Relaxed crystal structures

Rb2MgH2F2 (I4/mmm), relaxed in r2SCAN:
{"group": "I4/mmm", "cell": {"a": 4.07, "c": 13.917}, "sites": [["Rb", "4e", 0, 0, 0.3503], ["Mg", "2a", 0, 0, 0], ["H", "4c", 0, 0.5, 0], ["F", "4e", 0, 0, 0.1445]]}

La2MgO4 (I4/mmm), relaxed in r2SCAN:
{"group": "I4/mmm", "cell": {"a": 3.898, "c": 12.579}, "sites": [["La", "4e", 0, 0, 0.3631], ["Mg", "2a", 0, 0, 0], ["O", "4c", 0, 0.5, 0], ["O", "4e", 0, 0, 0.177]]}

Na2MgF4 (I4/mmm), relaxed in r2SCAN:
{"group": "I4/mmm", "cell": {"a": 3.854, "c": 11.778}, "sites": [["Na", "4e", 0, 0, 0.353], ["Mg", "2a", 0, 0, 0], ["F", "4c", 0, 0.5, 0], ["F", "4e", 0, 0, 0.1671]]}

Sr2MgO2F2 (I4/mmm), relaxed in r2SCAN:
{"group": "I4/mmm", "cell": {"a": 3.991, "c": 12.607}, "sites": [["Sr", "4e", 0, 0, 0.375], ["Mg", "2a", 0, 0, 0], ["O", "4c", 0, 0.5, 0], ["F", "4e", 0, 0, 0.1782]]}

Ag2MgF4 (I4/mmm), relaxed in r2SCAN:
{"group": "I4/mmm", "cell": {"a": 3.881, "c": 12.282}, "sites": [["Ag", "4e", 0, 0, 0.3482], ["Mg", "2a", 0, 0, 0], ["F", "4c", 0, 0.5, 0], ["F", "4e", 0, 0, 0.1618]]}

Sr2MgO2F2 (I4/mmm), relaxed in r2SCAN:
{"group": "I4/mmm", "cell": {"a": 3.848, "c": 13.005}, "sites": [["Sr", "4e", 0, 0, 0.3454], ["Mg", "2a", 0, 0, 0], ["F", "4c", 0, 0.5, 0], ["O", "4e", 0, 0, 0.161]]}
